Relaxed surfaces of LiHf2Ta3P6 (P63/mcm)

Miller indices refer to the conventional cell with roughly a = 6.1 Å, c = 12.5 Å. A slab's termination, or an adsorbate's site, needn't be the most stable one. Unless it was free, the lattice is the bulk crystal's, which may come from another functional.

A (11-20) slab (16 Hf, 8 Li, 48 P and 24 Ta atoms), relaxed in r2SCAN:
96
Lattice="10.6019 0 0 0 12.3131 0 0 0 28.2839" pbc="T T F"
Ta 0 3.078 8.075
Ta 3.55 3.078 8.089
Ta 7.051 3.078 8.089
P 5.301 1.324 8.342
P 5.301 4.833 8.342
P 1.775 1.361 8.358
P 8.827 1.361 8.358
P 1.775 4.795 8.358
P 8.827 4.795 8.358
Li 0 6.232 9.508
Li 0 12.237 9.508
Hf 3.532 0.06 9.769
Hf 7.07 0.06 9.769
Hf 3.532 6.096 9.769
Hf 7.07 6.096 9.769
Ta 5.301 3.078 10.336
Ta 1.732 3.078 10.4
Ta 8.87 3.078 10.4
P 1.77 7.783 10.502
P 5.301 7.784 10.467
P 8.832 7.783 10.502
P 1.77 10.687 10.502
P 5.301 10.686 10.467
P 8.832 10.687 10.502
P 0 1.578 11.567
P 3.528 1.654 11.642
P 7.074 1.654 11.642
P 3.528 4.503 11.642
P 7.074 4.503 11.642
P 0 4.579 11.567
Ta 0 9.235 11.611
Ta 3.541 9.235 11.589
Ta 7.061 9.235 11.589
Li 5.301 6.202 12.499
Li 5.301 12.267 12.499
Hf 1.735 6.216 12.6
Hf 8.867 6.216 12.6
Hf 1.735 12.254 12.6
Hf 8.867 12.254 12.6
Ta 0 3.078 13.645
P 3.577 7.711 13.617
P 7.025 7.711 13.617
P 3.577 10.759 13.617
P 7.025 10.759 13.617
Ta 3.527 3.078 13.746
Ta 7.075 3.078 13.746
P 0 7.715 13.671
P 0 10.755 13.671
Ta 1.774 9.235 14.538
Ta 8.828 9.235 14.538
P 5.301 1.558 14.613
P 5.301 4.598 14.613
Ta 5.301 9.235 14.638
P 1.724 1.554 14.667
P 8.878 1.554 14.667
P 1.724 4.602 14.667
P 8.878 4.602 14.667
Hf 3.566 0.059 15.684
Hf 7.036 0.059 15.684
Hf 3.566 6.097 15.684
Hf 7.036 6.097 15.684
Li 0 0.046 15.784
Li 0 6.111 15.784
P 1.773 7.811 16.641
P 8.829 7.811 16.641
P 1.773 10.659 16.641
P 8.829 10.659 16.641
Ta 1.76 3.078 16.695
Ta 5.301 3.078 16.673
Ta 8.842 3.078 16.695
P 5.301 7.734 16.717
P 5.301 10.735 16.717
P 0 1.627 17.817
P 3.531 1.626 17.782
P 7.071 1.626 17.782
P 0 4.529 17.817
P 3.531 4.53 17.782
P 7.071 4.53 17.782
Ta 0 9.235 17.948
Ta 3.569 9.235 17.884
Ta 7.033 9.235 17.884
Hf 1.769 6.217 18.515
Hf 8.833 6.217 18.515
Hf 1.769 12.253 18.515
Hf 8.833 12.253 18.515
Li 5.301 0.076 18.776
Li 5.301 6.081 18.776
P 0 7.48 19.942
P 3.526 7.518 19.925
P 7.076 7.518 19.925
P 0 10.989 19.942
P 3.526 10.952 19.925
P 7.076 10.952 19.925
Ta 1.75 9.235 20.195
Ta 5.301 9.235 20.209
Ta 8.851 9.235 20.195

A (10-12) slab (12 Hf, 6 Li, 36 P and 18 Ta atoms), relaxed in r2SCAN:
72
Lattice="6.121 0 0 0 16.2485 0 0 0 27.0512" pbc="T T F"
Li 5.861 4.553 7.587
P 5.044 2.251 7.709
P 4.17 10.377 7.751
P 4.029 5.988 8.285
P 5.113 14.105 8.317
Ta 4.16 0.164 8.509
Ta 5.073 8.301 8.504
P 1.981 1.063 8.937
P 1.118 9.192 8.933
Hf 3.181 3.581 8.981
Hf 6.004 11.77 8.962
P 1.021 4.766 9.741
Ta 2.155 7.008 9.689
P 2.064 12.902 9.715
Ta 0.909 15.136 9.697
Hf 0.087 2.386 10.111
Hf 3.008 10.544 10.087
P 5.049 0.104 10.649
P 4.144 8.221 10.633
Ta 5.077 5.875 10.738
Ta 4.109 14.009 10.754
P 4.116 3.556 11.239
P 5.084 11.693 11.237
Li 0.128 9.339 11.339
Li 2.946 1.209 11.359
P 0.967 6.983 11.829
P 2.107 15.113 11.829
Ta 2.026 4.712 12.12
Ta 1.05 12.848 12.122
P 1.998 10.553 12.538
P 1.073 2.417 12.552
Hf 0.059 0.028 12.841
Hf 3.014 8.179 12.841
P 4.107 5.818 13.118
P 5.091 13.934 13.138
Ta 5.142 3.539 13.526
Ta 4.051 11.664 13.526
P 4.107 1.261 13.933
P 5.091 9.393 13.913
Hf 0.059 7.051 14.21
Hf 3.014 15.148 14.21
P 1.073 4.661 14.499
P 1.998 12.774 14.514
Ta 2.026 2.367 14.931
Ta 1.05 10.479 14.929
P 0.967 0.096 15.222
P 2.107 8.214 15.222
Li 2.946 5.87 15.692
Li 0.128 13.988 15.712
P 4.116 3.522 15.812
P 5.084 11.634 15.814
Ta 5.077 1.204 16.314
Ta 4.109 9.318 16.298
P 5.049 6.975 16.402
P 4.144 15.106 16.418
Hf 0.087 4.693 16.941
Hf 3.008 12.783 16.964
P 1.021 2.313 17.31
P 2.064 10.425 17.336
Ta 2.155 0.071 17.362
Ta 0.909 8.191 17.354
Hf 3.181 3.498 18.07
P 1.981 6.016 18.114
Hf 6.004 11.557 18.089
P 1.118 14.135 18.118
Ta 4.16 6.915 18.542
Ta 5.073 15.026 18.547
P 5.113 9.222 18.734
P 4.029 1.09 18.766
P 5.044 4.828 19.342
P 4.17 12.95 19.3
Li 5.861 2.526 19.464

A (11-24) slab (20 Hf, 10 Li, 60 P and 30 Ta atoms), relaxed in r2SCAN:
120
Lattice="10.6019 0 0 0 17.3632 0 0 0 25.136" pbc="T T F"
P 5.301 7.011 7.53
P 3.549 2.587 7.731
P 7.053 2.587 7.731
P 1.875 6.745 7.664
P 8.727 6.745 7.664
P 0 2.739 7.762
Ta 3.808 5.034 7.818
Ta 6.794 5.034 7.818
Ta 0 5.19 7.904
Li 0 8.703 7.974
Li 0 0.124 8.142
Hf 3.522 8.787 8.316
Hf 7.08 8.787 8.316
P 1.796 10.736 8.347
P 8.806 10.736 8.347
P 5.301 10.761 8.361
P 3.483 14.901 8.379
P 7.119 14.901 8.379
P 0 14.703 8.498
Hf 3.584 0.163 8.574
Hf 7.017 0.163 8.574
Ta 0 12.339 9.147
Ta 3.525 12.481 9.114
Ta 7.077 12.481 9.114
Ta 1.74 2.975 9.639
Ta 8.862 2.975 9.639
Ta 5.301 2.952 9.661
P 1.693 0.478 10.082
P 8.909 0.478 10.082
P 3.541 4.723 10.11
P 7.061 4.723 10.11
Li 5.301 15.199 10.095
P 0 4.72 10.221
Li 5.301 6.581 10.181
P 5.301 0.457 10.273
Hf 1.778 15.231 10.298
Hf 8.824 15.231 10.298
Hf 1.734 6.613 10.361
Hf 8.868 6.613 10.361
P 3.567 8.449 10.738
P 7.035 8.449 10.738
P 0 8.487 10.664
P 5.301 12.795 10.75
P 1.743 12.723 10.821
P 8.859 12.723 10.821
Ta 1.775 10.249 10.973
Ta 8.827 10.249 10.973
Ta 5.301 10.284 10.952
Ta 0 0.766 11.921
Ta 3.487 0.787 11.929
Ta 7.115 0.787 11.929
P 5.301 2.537 12.229
P 1.74 2.574 12.189
P 8.862 2.574 12.189
P 0 15.641 12.298
P 3.527 15.665 12.315
P 7.075 15.665 12.315
Li 0 4.416 12.568
Hf 3.541 4.416 12.568
Hf 7.061 4.416 12.568
Li 0 13.098 12.568
Hf 3.551 13.098 12.568
Hf 7.051 13.098 12.568
P 3.527 10.53 12.821
P 7.075 10.53 12.821
P 0 10.555 12.838
P 1.74 6.258 12.947
P 5.301 6.296 12.907
P 8.862 6.258 12.947
Ta 3.487 8.045 13.207
Ta 7.115 8.045 13.207
Ta 0 8.066 13.216
Ta 1.775 15.946 14.163
Ta 5.301 15.911 14.184
Ta 8.827 15.946 14.163
P 1.743 13.473 14.315
P 8.859 13.473 14.315
P 3.567 0.384 14.398
P 7.035 0.384 14.398
P 5.301 13.4 14.386
P 0 0.345 14.472
Hf 1.734 2.219 14.775
Hf 8.868 2.219 14.775
Hf 1.778 10.965 14.838
Hf 8.824 10.965 14.838
P 0 4.113 14.915
P 5.301 8.376 14.863
Li 5.301 2.251 14.955
P 3.541 4.11 15.026
P 7.061 4.11 15.026
Li 5.301 10.996 15.041
P 1.693 8.354 15.054
P 8.909 8.354 15.054
Ta 1.74 5.857 15.497
Ta 5.301 5.88 15.475
Ta 8.862 5.857 15.497
Ta 3.525 13.715 16.022
Ta 7.077 13.715 16.022
Ta 0 13.856 15.989
Hf 3.584 8.669 16.562
Hf 7.017 8.669 16.562
P 0 11.492 16.638
Hf 3.522 0.045 16.82
Hf 7.08 0.045 16.82
P 3.483 11.294 16.757
P 7.119 11.294 16.757
P 5.301 15.435 16.775
P 1.796 15.459 16.789
P 8.806 15.459 16.789
Li 0 8.708 16.994
Li 0 0.129 17.162
Ta 0 3.642 17.232
Ta 3.808 3.798 17.318
Ta 6.794 3.798 17.318
P 0 6.093 17.374
P 3.549 6.246 17.405
P 7.053 6.246 17.405
P 1.875 2.087 17.472
P 8.727 2.087 17.472
P 5.301 1.822 17.606

A (10-13) slab (16 Hf, 8 Li, 48 P and 24 Ta atoms), relaxed in r2SCAN with the first 35 atoms held:
96
Lattice="6.121 0 0 3.0605 20.1126 0 0 0 27.8002" pbc="T T F"
Ta 7.13 13.614 11.557
P 8.175 15.911 11.674
Hf 3.061 18.293 11.827
P 1.046 0.545 11.994
Ta 2.035 2.867 12.092
P 1.007 5.192 12.187
Li 6.121 7.538 12.368
P 5.114 9.884 12.549
Ta 4.086 12.21 12.644
P 5.075 14.532 12.742
Hf 6.121 16.896 12.909
P 7.128 19.278 13.062
Ta 5.112 1.462 13.179
P 4.068 3.759 13.297
Hf 3.061 6.141 13.45
P 2.014 8.505 13.617
Ta 7.147 10.827 13.714
P 2.053 13.153 13.81
Li 3.061 15.499 13.991
P 4.068 17.845 14.172
Ta 2.035 0.058 14.267
P 1.046 2.38 14.364
Hf 6.121 4.744 14.531
P 5.114 7.126 14.685
Ta 4.07 9.423 14.802
P 5.114 11.719 14.919
Hf 6.121 14.102 15.072
P 7.167 16.466 15.239
Ta 8.156 18.788 15.337
P 4.068 1.001 15.432
Li 3.061 3.347 15.613
P 2.053 5.693 15.794
Ta 7.147 8.018 15.889
P 2.014 10.34 15.987
Hf 3.061 12.704 16.154
Li 6.176 4.396 7.54
P 1.051 6.542 7.477
P 6.933 10.957 7.718
P 5.133 15.699 8.016
P 2.097 0.173 8.151
Ta 1.753 8.755 8.178
Hf 6.245 13.413 8.372
P 4.021 4.781 8.577
Ta 4.38 18.019 8.589
P 4.044 9.213 8.795
Hf 2.988 2.507 8.881
Ta 5.169 6.972 9.022
Li 2.931 11.595 8.954
P 8.244 18.624 9.238
P 2.185 14.222 9.268
Ta 7.082 16.447 9.553
Hf 6.228 0.863 9.726
P 0.929 3.392 9.784
Ta 1.975 5.732 9.848
Hf 6.061 10.4 10.154
P 7.016 7.993 10.27
P 5.003 12.762 10.382
Ta 4.167 15.152 10.424
Li 6.301 19.706 10.386
P 5.19 17.474 10.704
P 4.114 1.915 10.953
Ta 5.049 4.281 10.979
P 4.026 6.555 11.151
Hf 3.021 8.958 11.241
P 2.044 11.337 11.431
P 4.004 15.083 16.238
Ta 5.07 17.321 16.448
P 4.082 19.636 16.553
Hf 6.162 1.913 16.736
P 5.162 4.321 16.829
Ta 4.123 6.599 17.004
P 5.065 8.965 17.039
P 7.031 13.507 17.271
Li 5.925 11.272 17.601
Ta 8.058 15.828 17.556
P 7.211 18.218 17.586
P 2.162 2.881 17.706
Hf 3.124 0.486 17.829
Ta 1.097 5.154 18.127
P 2.157 7.475 18.228
Hf 2.936 10.002 18.235
Ta 5.118 14.56 18.382
P 3.977 12.373 18.732
P 3.899 16.763 18.732
Ta 3.998 3.932 18.96
Li 3.184 19.41 19.025
Hf 6.212 8.322 19.105
P 5.131 1.679 19.177
P 5.125 6.096 19.392
Ta 7.835 12.965 19.383
Hf 5.971 17.585 19.602
Ta 1.301 2.142 19.804
P 7.082 10.696 19.821
P 7.062 15.281 19.947
P 5.304 20.042 20.256
P 2.026 4.362 20.45
